Relaxed structures: amorphous SiO2/HfO2 with an oxide layer of 75% B and 25% Na

Each slab has the added oxide between SiO2 below and HfO2 above. Learned potentials melted, quenched and relaxed it. DFT then relaxed only its middle, for up to 12 steps.

A slab (B6Hf24Na2O106Si24), relaxed in r2SCAN:
162
Lattice="10.5 0 0 0 10.5 0 0 0 29" pbc="T T F"
O 7.549 8.555 5.417
O 9.002 6.321 5.598
O 10.416 8.448 5.554
O 5.518 10.246 5.761
O 6.22 2.295 5.949
Si 8.935 7.883 5.958
O 3.552 1.296 6.059
O 8.865 1.651 6.142
O 2.024 6.709 6.211
O 2.268 9.375 6.17
O 0.997 1.225 6.287
Si 5.123 1.172 6.439
O 8.237 4.099 6.408
O 0.493 4.634 6.357
Si 1.264 8.144 6.458
Si 6.49 9.203 6.496
Si 9.44 5.14 6.627
Si 2.34 0.419 6.693
Si 7.66 2.62 6.661
Si 10.136 1.412 7.112
Si 1.809 5.321 7.077
O 3.163 4.462 7.38
O 5.609 8.139 7.352
O 7.305 10.165 7.544
O 8.773 8.165 7.567
O 9.89 0.076 7.99
O 0.75 8.021 8.007
O 5.156 1.197 8.077
O 10.246 2.674 8.141
O 9.471 5.821 8.104
O 2.434 0.303 8.303
O 7.465 2.416 8.265
Si 8.641 9.618 8.269
O 1.423 5.681 8.63
O 5.323 3.706 8.777
Si 4.047 4.688 8.772
O 4.529 6.225 8.783
Si 0.167 6.698 8.803
Si 5.025 7.752 8.827
Si 6.013 2.256 8.974
O 3.753 8.69 9.244
Si 10.487 2.707 9.748
Si 2.882 9.993 9.653
O 6.169 7.942 9.948
O 8.378 9.382 9.859
O 3.265 4.472 10.144
O 1.556 2.482 10.164
O 10.408 7.019 10.312
O 10.081 4.128 10.443
O 9.596 1.594 10.541
O 5.977 1.867 10.514
O 1.525 9.659 10.504
O 3.872 0.32 10.636
Si 7.354 8.556 10.838
Si 2.529 3.427 11.094
Si 4.717 1.406 11.461
O 8.148 7.334 11.562
O 3.667 2.573 11.847
Si 9.731 7.118 11.755
Si 10.485 4.287 12.03
O 6.805 9.451 12.045
Si 1.065 9.553 12.067
Si 9.62 1.464 12.168
O 1.596 4.22 12.154
O 10.447 8.402 12.406
O 0.326 0.44 12.559
O 9.89 5.701 12.557
O 5.484 0.987 12.797
O 8.232 0.977 12.799
O 9.863 2.976 12.781
O 2.373 9.212 12.883
Si 6.847 0.167 13.128
O 3.558 7.311 13.642
B 3.318 8.668 13.716
B 4.536 6.464 14.095
O 4.396 5.135 14.184
Na 7.277 5.169 14.369
O 5.838 7 14.397
O 4.013 9.524 14.474
O 6.835 10.341 14.69
O 9.636 7.697 15.194
B 0.546 7.396 15.319
O 4.738 1.875 15.4
O 0.884 6.107 15.37
B 6.37 7.557 15.508
O 1.329 8.486 15.54
Na 9.432 10.065 15.465
Hf 4.412 3.766 15.76
Hf 4.987 10.495 15.825
O 7.56 7.047 16.034
O 6.149 4.685 16.22
B 8.924 7.11 16.205
O 5.809 8.516 16.282
O 2.581 4.118 16.361
Hf 1.167 5.15 17.144
O 3.367 10.119 17.185
O 9.534 6.609 17.314
O 10.362 3.71 17.521
Hf 1.692 9.015 17.46
O 0.045 10.118 17.594
O 4.686 3.42 17.835
O 1.825 7.022 17.862
O 5.8 0.044 17.953
O 4.766 6.742 17.962
Hf 6.134 4.888 18.189
Hf 6.268 8.204 18.279
O 8.136 8.824 18.628
O 7.606 3.774 18.729
B 6.43 0.917 18.89
O 7.761 1.044 18.936
O 7.211 6.522 18.947
O 2.324 4.933 19.073
Hf 9.425 3.375 19.196
Hf 9.422 10.344 19.24
Hf 3.891 10.449 19.241
O 2.785 1.555 19.335
Hf 3.337 6.771 19.31
Hf 9.145 6.988 19.312
O 2.676 8.812 19.333
Hf 3.503 3.388 19.401
O 5.476 1.441 19.764
O 10.284 1.615 19.803
O 10.108 5.222 19.775
O 10.352 8.555 19.832
O 5.205 8.724 19.826
O 4.868 5.035 19.875
O 9.143 3.37 21.448
O 9.143 6.862 21.448
O 9.146 10.362 21.448
O 3.891 3.367 21.458
O 3.892 6.863 21.458
O 3.896 10.363 21.456
O 1.171 3.358 21.65
O 1.173 10.359 21.647
O 6.42 10.361 21.649
O 6.417 3.362 21.653
O 1.171 6.858 21.652
O 6.419 6.861 21.654
Hf 0.061 1.607 21.932
Hf 5.308 1.611 21.942
Hf 0.057 5.109 21.935
Hf 5.306 5.112 21.943
Hf 0.06 8.607 21.933
Hf 5.309 8.612 21.941
Hf 2.641 3.357 23.042
Hf 7.895 3.361 23.036
Hf 2.642 6.857 23.042
Hf 7.896 6.859 23.037
Hf 2.643 10.357 23.039
Hf 7.897 10.36 23.034
O 3.938 1.611 23.413
O 9.19 1.613 23.402
O 3.936 5.112 23.416
O 9.189 5.114 23.409
O 3.938 8.61 23.413
O 9.191 8.61 23.404
O 1.496 1.606 23.463
O 6.751 1.61 23.463
O 1.495 5.106 23.465
O 6.749 5.111 23.466
O 1.496 8.609 23.464
O 6.75 8.612 23.464

A slab (B6Hf24Na2O106Si24), relaxed in r2SCAN:
162
Lattice="10.5 0 0 0 10.5 0 0 0 29" pbc="T T F"
O 6.747 2.186 5.549
O 5.884 4.93 5.463
O 7.482 9.965 5.615
O 4.007 6.961 5.747
O 6.456 7.503 5.761
O 4.28 2.982 5.912
O 2.395 1.121 6.031
O 2.08 8.963 5.955
Si 5.82 3.424 6.119
O 1.711 3.65 6.115
O 1.597 6.34 6.085
Si 5.43 6.338 6.191
Si 7.099 0.85 6.416
Si 2.645 7.499 6.437
Si 7.484 8.54 6.427
O 9.919 5.189 6.534
O 8.898 7.745 6.474
Si 2.865 2.581 6.552
Si 1.023 4.974 6.726
Si 1.762 10.338 6.786
O 0.201 0.15 7.115
O 5.765 0.5 7.315
O 8.332 1.097 7.435
Si 9.241 6.435 7.364
O 6.34 3.605 7.66
O 5.428 6.012 7.806
O 2.886 7.628 8.041
O 7.07 8.876 7.975
O 7.943 5.783 8.055
Si 9.657 0.679 8.246
O 3.097 2.569 8.151
O 2.472 10.2 8.23
O 1.308 4.886 8.328
Si 6.574 5.019 8.442
O 10.321 6.966 8.485
Si 6.027 9.979 8.566
O 10.076 2.051 9.04
Si 3.154 8.936 8.963
O 4.735 9.194 9.094
Si 0.582 5.847 9.411
O 9.483 10.061 9.468
Si 3.124 2.812 9.727
O 6.648 0.299 9.753
O 6.713 4.742 10.043
O 3.852 1.467 10.338
O 1.655 3.21 10.33
O 4.022 4.025 10.347
O 9.832 5.266 10.309
Si 0.394 2.191 10.428
O 2.478 8.96 10.433
O 1.249 0.819 10.468
O 1.694 6.342 10.479
O 9.428 7.787 10.85
Si 9.451 9.378 10.96
Si 6.992 0.51 11.288
O 7.663 1.93 11.34
Si 1.748 10.087 11.354
Si 9.415 6.317 11.508
O 9.964 2.53 11.675
Si 7 4.854 11.65
O 8.05 9.835 11.722
Si 4.105 1.163 11.914
O 7.836 6.237 11.946
O 0.285 9.613 11.911
Si 4.085 4.158 11.981
O 5.558 0.39 12.118
Si 1.738 6.189 12.101
B 8.615 2.556 12.18
O 5.512 4.878 12.332
O 2.896 0.16 12.399
O 8.062 3.892 12.46
O 2.778 4.981 12.506
O 4.085 2.636 12.623
O 0.157 6.101 12.565
O 2.4 7.501 12.775
Na 5.958 8.595 13.004
O 8.65 1.96 13.572
B 2.842 7.647 14.068
O 4.127 7.892 14.343
B 9.285 1.129 14.509
O 8.931 10.391 14.777
Hf 8.521 3.537 15.052
O 1.871 7.497 15.064
O 6.475 8.985 15.108
O 9.546 5.201 15.194
O 6.59 3.27 15.272
O 10.027 1.959 15.36
Hf 5.195 7.92 16.131
O 5.632 6.006 16.219
O 3.537 2.663 16.326
B 2.097 7.667 16.39
Hf 7.937 9.659 16.396
O 9.117 8.099 16.605
Hf 5.488 2.548 16.779
Hf 9.742 6.311 16.8
O 3.218 8.275 16.931
B 2.388 2.474 17.009
B 6.487 5.312 17.001
O 6.586 0.837 17.139
O 8.66 3.175 17.071
O 7.792 5.663 17.208
O 1.454 3.458 17.341
O 1.26 7.145 17.343
O 1.979 1.2 17.495
Hf 10.207 1.876 17.472
O 6.537 8.493 17.547
O 9.262 0.234 17.717
O 6.137 4.204 17.78
O 4.71 1.889 18.65
O 9.965 5.31 18.573
Hf 8.15 4.153 18.886
O 4.561 7.071 18.871
Hf 2.716 7.645 18.982
Hf 6.311 0.673 19.221
Hf 3.126 0.76 19.238
O 9.951 2.865 19.22
Hf 1.043 4.162 19.312
O 4.688 9.937 19.321
Hf 6.348 7.69 19.371
O 7.326 2.44 19.713
O 2.069 5.912 19.73
O 7.382 6 19.748
O 2.088 9.465 19.664
O 2.216 2.521 19.828
O 7.391 9.478 19.808
Na 9.941 9.84 19.763
O 0.762 0.742 21.421
O 6.014 0.739 21.423
O 0.758 4.229 21.431
O 6.009 4.229 21.425
O 0.761 7.728 21.42
O 6.012 7.73 21.418
O 3.287 0.732 21.612
O 8.537 0.736 21.619
O 3.283 4.228 21.625
O 8.534 4.233 21.628
O 3.283 7.726 21.609
O 8.534 7.734 21.616
Hf 2.167 2.479 21.911
Hf 7.419 2.483 21.913
Hf 2.167 5.977 21.91
Hf 7.419 5.982 21.907
Hf 2.171 9.48 21.898
Hf 7.421 9.484 21.906
Hf 4.753 0.729 23.002
Hf 10.006 0.733 23.006
Hf 4.754 4.227 23.008
Hf 10.003 4.232 23.014
Hf 4.752 7.727 22.997
Hf 10.003 7.732 23.003
O 0.795 2.479 23.384
O 3.603 2.475 23.437
O 6.043 2.481 23.382
O 8.855 2.482 23.441
O 0.793 5.984 23.382
O 3.604 5.982 23.433
O 6.043 5.981 23.374
O 8.853 5.987 23.436
O 0.794 9.484 23.365
O 3.604 9.477 23.423
O 6.042 9.48 23.37
O 8.856 9.483 23.434

A slab (B6Hf24Na2O106Si24), relaxed in r2SCAN:
162
Lattice="10.5 0 0 0 10.5 0 0 0 29" pbc="T T F"
O 0.84 8.941 5.425
O 9.098 7.178 5.668
O 5.346 7.885 5.744
O 3.725 9.862 5.688
O 8.989 4.465 5.93
O 6.382 10.398 5.879
O 1.665 0.791 5.992
O 8.192 1.866 6.085
O 4.191 5.452 6.121
O 6.791 5.821 6.145
Si 2.143 9.735 6.129
O 2.261 3.598 6.156
Si 9.937 8.491 6.204
Si 5.168 9.394 6.312
O 8.937 9.77 6.294
Si 8.383 5.905 6.414
Si 5.375 6.476 6.543
Si 7.77 0.373 6.593
Si 1.586 2.216 6.754
Si 9.028 3.075 6.782
Si 2.922 4.879 6.948
O 0.037 2.566 6.96
O 1.899 6.135 7.187
O 2.336 8.826 7.49
O 10.449 7.977 7.659
O 5.347 9.317 7.941
O 8.534 5.994 8.039
Si 1.474 7.513 7.967
O 2.355 1.893 8.141
O 5.153 6.781 8.14
O 7.542 0.557 8.188
O 8.458 3.424 8.28
O 3.437 4.273 8.379
Si 8.52 4.809 9.15
Si 5.214 8.133 9.055
Si 2.932 2.97 9.194
O 1.53 7.236 9.554
Si 7.418 0.717 9.795
O 4.256 2.241 9.773
O 3.89 8.296 9.916
O 9.887 4.864 10.008
O 5.908 0.186 10.143
O 6.44 8.029 10.13
O 7.272 5.006 10.152
O 1.918 3.213 10.418
O 8.666 10.404 10.381
O 7.446 2.109 10.713
Si 4.665 1.047 10.758
O 0.199 9.037 10.912
Si 1.123 7.729 11.042
O 3.449 0.045 11.131
O 0.318 1.259 11.193
Si 3.665 8.955 11.374
Si 9.946 10.395 11.369
Si 10.129 5.127 11.59
Si 1.153 2.553 11.703
Si 7.208 5.198 11.763
O 0.522 6.444 11.811
Si 6.35 7.984 11.764
O 2.382 8.202 11.957
O 5.224 1.696 12.109
Si 6.701 2.334 12.166
O 6.237 6.413 12.185
O 0.236 3.784 12.256
O 8.709 5.415 12.304
O 4.984 8.702 12.273
O 6.524 3.913 12.435
O 7.63 8.619 12.458
O 2.164 2.157 12.871
O 9.526 10.291 12.921
O 7.416 1.66 13.433
Si 8.467 9.315 13.675
B 2.758 2.061 14.101
O 3.972 2.632 14.286
B 6.834 0.829 14.387
Na 5.438 5.073 14.395
O 9.252 8.193 14.494
O 7.426 10.127 14.613
O 5.692 1.144 15.04
O 2.171 1.392 15.148
B 5.007 2.352 15.183
Na 9.804 4.904 15.313
O 7.636 4.967 15.283
B 9.875 8.241 15.736
O 5.356 3.29 16.042
B 1.553 1.984 16.22
O 0.787 3.076 16.151
O 5.974 6.432 16.188
O 10.398 7.072 16.181
B 6.956 5.446 16.278
O 9.903 9.409 16.447
O 1.684 1.363 17.508
O 7.01 4.921 17.663
O 4.317 1.468 17.833
O 9.649 4.953 17.821
O 4.265 8.628 17.798
O 6.821 1.474 17.929
O 9.68 1.586 17.93
O 1.679 5.033 17.927
O 6.8 8.644 17.884
O 4.489 5.066 18.016
O 1.372 8.509 18.001
Hf 0.258 10.305 18.015
Hf 5.481 3.232 18.106
Hf 0.428 6.623 18.081
Hf 5.443 6.935 18.073
Hf 0.252 3.331 18.188
Hf 5.483 10.313 18.256
O 9.266 6.97 19.217
Hf 8.193 1.542 19.347
Hf 8.184 5.019 19.316
O 9.256 10.071 19.324
Hf 2.934 1.507 19.368
Hf 3.03 5.058 19.418
Hf 7.997 8.513 19.442
Hf 2.862 8.553 19.381
O 4.035 3.219 19.62
O 4.002 6.879 19.62
O 9.265 3.315 19.67
O 4.054 10.283 19.711
O 1.511 3.145 19.778
O 6.772 3.353 19.768
O 6.744 6.731 19.766
O 1.49 10.401 19.765
O 1.516 6.759 19.876
O 6.748 10.295 19.884
O 2.65 1.53 21.502
O 7.899 1.541 21.494
O 2.652 5.036 21.501
O 7.902 5.027 21.494
O 2.648 8.532 21.502
O 7.896 8.529 21.493
O 0.125 1.535 21.688
O 5.372 1.534 21.689
O 0.128 5.035 21.693
O 5.375 5.033 21.687
O 0.122 8.534 21.688
O 5.371 8.534 21.689
Hf 1.244 3.284 21.985
Hf 6.495 3.284 21.979
Hf 1.244 6.785 21.986
Hf 6.491 6.784 21.976
Hf 1.242 10.284 21.984
Hf 6.488 10.284 21.977
Hf 3.91 1.532 23.084
Hf 9.157 1.533 23.078
Hf 3.912 5.032 23.082
Hf 9.157 5.031 23.08
Hf 3.907 8.532 23.085
Hf 9.155 8.532 23.077
O 7.866 6.781 23.446
O 7.865 10.285 23.442
O 2.621 3.285 23.454
O 5.063 3.283 23.507
O 7.868 3.286 23.455
O 10.309 3.282 23.508
O 2.618 6.785 23.458
O 5.061 6.782 23.506
O 10.307 6.785 23.509
O 2.616 10.282 23.456
O 5.058 10.284 23.509
O 10.305 10.283 23.506

A slab (B6Hf24Na2O106Si24), relaxed in r2SCAN:
162
Lattice="10.5 0 0 0 10.5 0 0 0 29" pbc="T T F"
O 9.739 0.756 5.391
O 1.187 9.284 5.521
O 9.006 8.667 5.719
O 8.738 3.546 5.818
O 8.251 6.157 5.802
Si 10.173 9.781 5.977
O 3.973 8.956 6.12
O 6.047 0.08 6.236
O 2.245 6.961 6.178
Si 9.345 2.083 6.301
O 5.645 2.652 6.327
O 3.972 4.904 6.327
O 6.487 8.022 6.389
Si 2.411 8.58 6.392
Si 8.047 7.609 6.516
Si 8.325 4.835 6.739
O 3.032 2.526 6.845
Si 5.438 9.182 6.795
Si 6.451 1.424 7.039
O 0.265 2.458 6.968
Si 4.377 3.445 6.959
Si 2.793 5.747 7.106
O 8.058 1.578 7.162
Si 1.647 2.975 7.6
O 1.712 4.614 7.578
O 6.914 4.845 7.586
O 10.213 9.863 7.598
O 9.506 5.06 7.852
O 2.159 9.079 7.928
O 8.411 7.379 8.125
O 3.34 6.514 8.418
O 5.422 9.258 8.438
O 4.755 3.789 8.519
O 0.404 7.352 8.521
Si 0.667 8.96 8.542
O 5.941 1.275 8.572
Si 9.608 6.411 8.75
O 1.731 2.239 9.029
Si 6.05 4.673 8.967
Si 5.83 10.42 9.476
O 5.652 6.042 9.61
O 9.43 2.507 9.686
Si 4.182 6.67 9.82
O 7.048 3.878 9.945
O 0.253 9.526 10.038
Si 0.535 2.655 10.091
O 7.29 10.128 10.18
O 9.509 6.138 10.339
O 0.762 4.224 10.402
O 4.546 8.066 10.546
O 4.818 0.205 10.732
Si 8.217 3.077 10.659
O 2.25 8.536 11.042
O 3.376 6.153 11.163
Si 10.181 5.018 11.309
O 0.638 1.851 11.473
O 7.487 1.91 11.492
Si 0.833 9.052 11.477
Si 7.64 0.312 11.607
O 8.974 4.023 11.748
Si 3.427 7.718 11.833
O 9.147 0.072 12.143
O 0.009 7.951 12.35
Si 4.956 10.212 12.273
Si 10.498 0.877 12.554
O 0.407 5.473 12.667
O 1.093 10.2 12.652
O 6.536 10.266 12.676
O 4.248 8.869 12.812
O 3.141 3.151 13.001
B 3.661 2.056 13.06
O 4.171 0.858 13.196
Si 0.887 6.894 13.249
O 2.442 7.286 13.243
O 10.218 1.65 13.928
Na 2.775 9.478 14.456
O 0.276 6.991 14.773
O 6.499 8.029 15.041
Na 8.658 7.956 14.969
B 10.429 2.285 15.053
B 5.966 9.031 15.527
O 1.113 2.627 15.748
B 0.305 6.188 15.905
O 9.469 2.825 15.954
O 5.39 10.045 16.061
O 9.489 9.845 16.225
O 1.469 10 16.19
O 1.465 5.711 16.402
O 9.607 5.956 16.52
B 0.156 3.106 16.624
B 0.259 9.537 16.564
O 0.268 3.733 17.832
O 0.339 8.763 17.785
O 3.717 1.07 17.883
O 7.203 1.074 17.875
O 3.845 3.802 17.943
O 7.126 3.82 17.943
O 3.868 6.305 17.944
O 7.11 6.31 17.941
O 3.719 9.06 18.017
O 7.199 9.063 17.987
O 0.202 0.933 18.084
Hf 2.253 5.065 18.094
Hf 8.73 5.09 18.099
Hf 2.099 10.403 18.184
Hf 5.45 10.37 18.153
Hf 8.813 10.421 18.156
Hf 5.487 5.135 18.401
Hf 7.204 2.444 19.45
O 1.811 6.59 19.367
O 9.142 6.601 19.39
Hf 7.22 7.739 19.444
Hf 0.216 2.381 19.533
Hf 3.732 2.437 19.459
Hf 3.733 7.725 19.451
Hf 0.234 7.839 19.539
O 2.007 1.35 19.737
O 5.468 1.34 19.677
O 8.917 1.36 19.733
O 9.004 3.902 19.837
O 5.487 6.596 19.827
O 1.962 3.888 19.853
O 1.943 9.135 19.918
O 5.48 9.114 19.887
O 9.011 9.146 19.873
O 5.48 3.876 19.974
O 0.208 2.745 21.585
O 3.733 2.746 21.588
O 7.221 2.743 21.591
O 0.223 7.996 21.583
O 3.743 7.997 21.581
O 7.233 7.994 21.586
O 0.224 0.023 21.776
O 3.729 0.025 21.774
O 7.227 0.025 21.783
O 0.225 5.271 21.783
O 3.731 5.272 21.784
O 7.227 5.274 21.789
Hf 1.976 4.165 22.068
Hf 5.479 4.159 22.077
Hf 8.973 4.159 22.074
Hf 1.977 9.414 22.061
Hf 5.479 9.41 22.065
Hf 8.975 9.409 22.067
Hf 0.22 1.496 23.168
Hf 3.725 1.495 23.169
Hf 7.223 1.496 23.176
Hf 0.229 6.748 23.169
Hf 3.734 6.75 23.169
Hf 7.231 6.75 23.176
O 1.968 2.795 23.535
O 1.984 8.048 23.532
O 5.484 8.046 23.544
O 8.98 8.046 23.546
O 5.471 0.35 23.592
O 1.974 0.355 23.586
O 8.976 0.35 23.594
O 5.473 2.793 23.554
O 8.967 2.793 23.552
O 1.98 5.608 23.592
O 5.478 5.604 23.6
O 8.982 5.603 23.598

A slab (B6Hf24Na2O106Si24), relaxed in r2SCAN:
162
Lattice="10.5 0 0 0 10.5 0 0 0 28" pbc="T T F"
O 8.508 2.124 5.102
O 8 7.351 5.112
O 0.157 7.94 5.069
O 2.84 7.321 5.152
O 0.565 1.267 5.256
O 5.884 2.443 5.341
O 5.411 6.386 5.317
O 2.162 9.77 5.266
O 3.276 1.653 5.472
O 7.429 4.682 5.47
O 9.048 9.944 5.467
Si 1.643 8.293 5.649
Si 9.534 1 5.734
Si 9.2 8.319 5.718
Si 7.337 3.072 5.775
Si 6.974 6.236 5.788
Si 1.981 0.748 5.881
Si 3.934 6.487 6.011
O 3.195 5.057 6.236
Si 4.66 1.943 6.291
O 4.979 0.571 7.107
O 1.437 8.235 7.246
O 9.583 1.3 7.338
O 9.196 7.953 7.321
O 7.467 2.858 7.383
O 4.41 3.12 7.38
O 7.012 6.582 7.389
O 1.915 0.639 7.527
Si 3.121 4.091 7.524
O 4.149 7.168 7.453
O 1.792 3.168 7.656
O 7.395 0.229 7.953
Si 8.22 1.629 8.141
Si 8.152 7.243 8.35
Si 5.835 0.018 8.36
Si 1.863 1.843 8.618
O 5.35 9.031 8.736
Si 1.402 8.281 8.832
O 3.129 4.94 8.877
Si 4.299 7.818 8.912
O 8.653 6.021 9.298
O 0.902 6.841 9.395
O 7.694 8.396 9.397
O 2.918 8.521 9.366
O 0.459 9.397 9.541
O 3.203 1.899 9.572
O 8.459 2.139 9.632
O 5.777 0.953 9.678
O 0.688 1.817 9.721
O 4.623 6.635 10.031
Si 3.622 5.355 10.345
Si 8.606 5.788 10.919
O 4.23 3.953 10.999
Si 0.966 6.561 11.008
Si 7.701 8.608 11.016
Si 3.57 2.421 11.077
Si 8.388 2.708 11.135
O 7.962 4.294 11.225
Si 0.171 9.361 11.16
Si 6.042 0.77 11.26
O 2.367 5.793 11.276
Si 0.723 1.759 11.357
O 10.151 5.714 11.423
O 9.077 9.354 11.416
O 7.742 7.044 11.543
O 6.529 9.701 11.478
O 0.889 8.019 11.723
O 0.761 0.209 11.827
O 4.633 1.422 11.819
O 7.188 1.825 11.836
O 9.83 2.451 11.82
O 2.122 2.471 11.874
Na 5.952 3.996 12.865
O 3.898 4.473 13.929
O 8.942 6.685 14.247
O 10.29 8.652 14.274
O 0.555 3.203 14.377
B 10.171 7.252 14.387
O 2.178 8.951 14.372
O 8.658 3.79 14.548
O 6.433 5.474 14.568
B 0.885 9.42 14.593
O 0.758 6.492 14.713
Na 8.372 1.346 14.771
O 3.684 1.703 14.754
Hf 2.56 3.309 14.757
B 9.965 3.791 14.927
O 3.924 7.361 14.92
O 0.667 0.147 15.137
B 2.778 8.022 15.161
Hf 4.66 5.575 15.439
O 6.268 0.683 15.669
Hf 8.054 5.584 15.655
O 6.746 8.757 16.131
O 10.118 4.474 16.175
O 2.625 4.946 16.266
B 6.231 10 16.346
O 5.149 3.494 16.43
O 2.196 7.824 16.449
Hf 4.459 1.402 16.569
O 2.353 2.498 16.661
Hf 0.889 6.171 16.735
O 9.5 7.031 16.777
Hf 1.027 0.941 16.941
O 9.451 1.758 16.866
O 5.977 6.136 17.05
O 2.889 0.053 17.183
O 5.397 10.057 17.483
O 7.886 4.509 17.635
B 8.566 1.092 17.763
O 8.455 10.259 17.774
Hf 6.005 8.043 17.911
Hf 9.611 3.553 18.104
Hf 9.493 8.533 18.132
O 0.602 9.88 18.079
Hf 2.612 3.799 18.223
Hf 5.817 4.143 18.182
Hf 2.464 8.847 18.183
O 0.794 4.788 18.324
O 4.319 2.332 18.534
O 7.955 2.011 18.592
O 0.772 2.215 18.625
O 4.131 4.998 18.619
O 0.848 7.452 18.567
O 4.138 7.752 18.587
O 7.775 7.569 18.689
O 2.518 3.405 20.256
O 6.016 3.412 20.253
O 9.517 3.406 20.251
O 2.519 8.653 20.255
O 6.017 8.661 20.251
O 9.514 8.656 20.252
O 2.516 0.876 20.447
O 6.016 0.883 20.446
O 9.517 0.879 20.448
O 2.516 6.126 20.449
O 9.517 6.128 20.442
O 6.016 6.133 20.452
Hf 0.768 1.993 20.737
Hf 4.266 1.996 20.737
Hf 7.767 1.997 20.734
Hf 0.767 7.242 20.734
Hf 4.265 7.245 20.739
Hf 7.767 7.247 20.735
Hf 2.516 4.656 21.841
Hf 6.016 4.66 21.84
Hf 9.516 4.659 21.834
Hf 2.516 9.906 21.839
Hf 6.016 9.91 21.836
Hf 9.515 9.908 21.837
O 0.766 3.363 22.208
O 4.267 3.364 22.212
O 7.767 3.365 22.208
O 0.765 8.612 22.206
O 4.268 8.614 22.212
O 7.766 8.615 22.21
O 0.766 0.554 22.266
O 4.266 0.556 22.263
O 7.765 0.557 22.261
O 0.763 5.805 22.263
O 4.264 5.806 22.267
O 7.769 5.807 22.262

A slab (B6Hf24Na2O106Si24), relaxed in r2SCAN:
162
Lattice="10.5 0 0 0 10.5 0 0 0 29" pbc="T T F"
O 2.934 7.616 5.316
O 2.021 5.082 5.47
O 2.283 10.496 5.684
O 10.009 3.853 5.835
O 4.697 5.555 5.874
Si 3.159 6.142 6
O 1.854 2.555 6.09
O 7.084 4.106 6.091
Si 2.674 8.983 6.198
Si 1.091 3.98 6.268
O 6.705 0.15 6.449
O 9.384 10.019 6.645
Si 2.622 1.268 6.668
O 4.266 1.364 6.656
Si 8.585 3.684 6.681
Si 6.032 5.204 6.764
O 4.204 9.258 6.776
O 8.49 2.088 7.025
O 6.965 6.523 7.018
O 1.292 8.655 7.03
Si 5.177 0.056 7.055
Si 8.154 0.487 7.176
O 9.471 7.399 7.248
Si 10.236 8.835 7.441
O 2.877 6.383 7.587
O 1.141 4.42 7.834
O 8.774 4.814 7.862
Si 8.352 6.4 7.88
O 2.164 1.002 8.228
O 5.543 4.683 8.238
O 5.476 10.496 8.618
Si 2.068 5.465 8.651
O 8.065 0.122 8.754
O 10.206 9.215 9.021
O 7.999 6.803 9.387
O 3.198 4.619 9.465
Si 4.803 4.811 9.66
O 1.191 6.338 9.695
Si 2.504 0.838 9.785
Si 9.049 10.032 9.885
Si 5.372 0.456 10.155
O 3.979 1.294 10.21
O 2.304 9.794 10.302
O 1.457 1.784 10.55
O 5.49 3.688 10.525
O 4.988 6.209 10.492
O 6.592 1.378 10.62
O 9.56 0.78 10.791
Si 8.262 7.309 10.88
O 8.325 8.945 10.864
Si 0.758 6.513 11.25
O 5.309 9.701 11.187
Si 6.492 2.785 11.442
O 9.687 6.777 11.403
Si 0.355 1.285 11.618
Si 1.965 9.37 11.839
O 7.128 6.755 11.889
O 1.53 7.801 11.915
O 7.814 3.389 11.979
Si 5.538 6.396 12.014
O 1.115 5.163 12.058
O 0.854 10.425 12.378
O 0.321 2.566 12.635
O 5.419 2.475 12.691
O 4.848 7.662 12.745
Si 4.811 9.284 12.668
O 3.225 9.613 12.822
O 2.884 3.5 12.888
O 5.081 5.115 12.93
Si 1.3 3.841 12.971
Si 4.467 3.629 13.264
O 5.594 10.018 13.887
Na 7.817 3.043 14.124
O 0.906 4.317 14.489
O 9.387 10.073 14.486
O 10.106 6.913 14.566
Na 2.123 6.854 14.662
O 6.898 7.532 14.686
O 4.55 3.274 14.86
Hf 8.667 8.328 14.921
B 10.43 4.046 15.417
O 9.884 2.817 15.546
O 1.416 0.603 15.662
O 7.442 1.263 15.691
B 6.008 7.2 15.696
Hf 9.937 0.853 15.84
B 3.773 3.81 15.822
O 3.322 5.092 15.823
B 9.913 6.419 15.821
B 2.396 10.176 15.848
Hf 5.844 10.184 15.821
O 2.261 8.836 15.896
O 5.146 8.224 16.137
O 9.866 5.099 16.151
O 6.107 5.949 16.225
O 3.737 0.099 16.27
O 7.638 9.301 16.492
B 6.82 2.002 16.676
O 9.464 7.42 16.696
O 3.532 3.081 16.994
O 7.239 3.244 17.019
O 5.724 1.322 17.227
O 9.787 0.115 17.705
O 1.946 6.899 17.677
Hf 3.347 8.518 17.693
O 1.314 4.105 17.788
Hf 6.833 4.999 17.822
Hf 3.161 5.131 17.868
Hf 3.641 1.354 18.047
O 4.44 6.833 18.227
Hf 8.587 8.736 18.177
O 2.229 10.345 18.287
O 7.369 7.061 18.35
O 5.14 4.332 18.653
O 4.978 9.508 18.742
O 10.377 8.67 19.246
Hf 0.545 0.23 19.442
Hf 0.586 3.659 19.487
Hf 0.996 6.981 19.456
Hf 5.79 7.643 19.48
O 2.035 1.989 19.558
O 2.372 5.292 19.735
O 7.425 9.437 19.669
O 4.548 1.606 19.802
O 7.512 4.697 19.787
O 2.788 8.3 19.769
O 9.9 1.942 19.857
O 10.148 5.444 19.864
Hf 5.829 0.169 20.558
Hf 5.804 3.976 20.603
O 4.96 5.977 20.711
O 6.782 2.161 20.859
O 7.32 7.145 21.024
O 5.303 8.611 21.241
O 1.775 10.419 21.24
O 1.411 3.775 21.365
O 1.629 7.035 21.38
O 9.786 10.394 21.363
Hf 2.987 1.783 21.502
Hf 8.626 5.463 21.619
O 9.672 7.253 21.617
Hf 8.592 1.64 21.654
O 4.035 3.601 21.654
Hf 2.929 5.396 21.679
Hf 3.218 8.819 21.688
O 4.214 0.243 21.926
O 9.281 3.559 21.859
O 7.285 0.056 22.023
Hf 8.288 8.762 22.025
O 6.716 4.975 22.399
Hf 5.843 6.839 22.478
O 3.848 6.986 22.74
Hf 0.594 10.492 22.953
Hf 0.418 3.607 23.059
Hf 0.532 7.146 23.078
O 1.806 1.824 23.165
O 9.802 1.642 23.346
O 1.887 8.871 23.318
O 1.798 5.25 23.388
O 9.822 5.433 23.399
O 7.119 7.966 23.43
O 9.86 8.903 23.503
